Relaxed structures: Fm-3m AgBr(100) on P4/nmm NdOBr(001)

1 cell of AgBr(100) on 1 of NdOBr(001), with [01-1] along [100]; the film is strained by −0.3% and −0.3% in the plane and +0.5% along its normal. The learned potential PET-MAD placed the film on the substrate, for up to three pairs of terminations. DFT then relaxed up to 6 Å on each side of the interface, with the rest of the substrate held and the rest of the film rigid, and the same atoms of each slab alone.

The interface (8 Ag, 14 Br, 6 Nd and 6 O atoms), relaxed in r2SCAN+rVV10:
34
Lattice="4.0469 0 0 0 4.0469 0 0 0 57.6" pbc="T T F"
Br 2.022 0.003 6.873
Nd 0.001 2.024 8.501
O 0.004 0.002 9.738
O 2.028 2.025 9.736
Nd 2.025 0.002 10.979
Br 0 2.023 12.513
Br 2.023 0 14.625
Nd 0 2.023 16.139
O 0 0 17.319
O 2.023 2.023 17.319
Nd 2.023 0 18.499
Br 0 2.023 20.013
Br 2.023 0 22.125
Nd 4.046 2.023 23.65
O 2.023 2.023 24.833
O 4.046 4.046 24.833
Nd 2.023 4.046 26.011
Br 4.045 2.022 27.563
Br 2.012 4.041 30.298
Ag 4.04 2.02 30.473
Ag 1.98 4.022 33.193
Br 4.004 2 33.277
Ag 4.005 2 36.126
Br 1.982 4.023 36.126
Br 4.005 2 39.011
Ag 1.982 4.023 39.011
Ag 4.005 2 41.895
Br 1.982 4.023 41.895
Br 4.005 2 44.78
Ag 1.982 4.023 44.78
Br 1.988 4.035 47.603
Ag 4.011 2.009 47.823
Ag 1.98 4.04 50.38
Br 4.002 2.018 50.69

The strained slab of Fm-3m AgBr(100) alone (8 Ag and 8 Br atoms), relaxed in r2SCAN+rVV10:
16
Lattice="4.0469 0 0 0 4.0469 0 0 0 33.6" pbc="T T F"
Br 2.152 3.78 6.595
Ag 0.163 1.714 6.856
Ag 1.964 4.031 9.492
Br 3.996 1.997 9.627
Ag 3.999 1.999 12.471
Br 1.976 4.022 12.471
Br 3.999 1.999 15.356
Ag 1.976 4.022 15.356
Ag 3.999 1.999 18.24
Br 1.976 4.022 18.24
Br 3.999 1.999 21.125
Ag 1.976 4.022 21.125
Br 1.982 4.034 23.948
Ag 4.005 2.008 24.168
Ag 1.974 4.039 26.725
Br 3.995 2.017 27.035
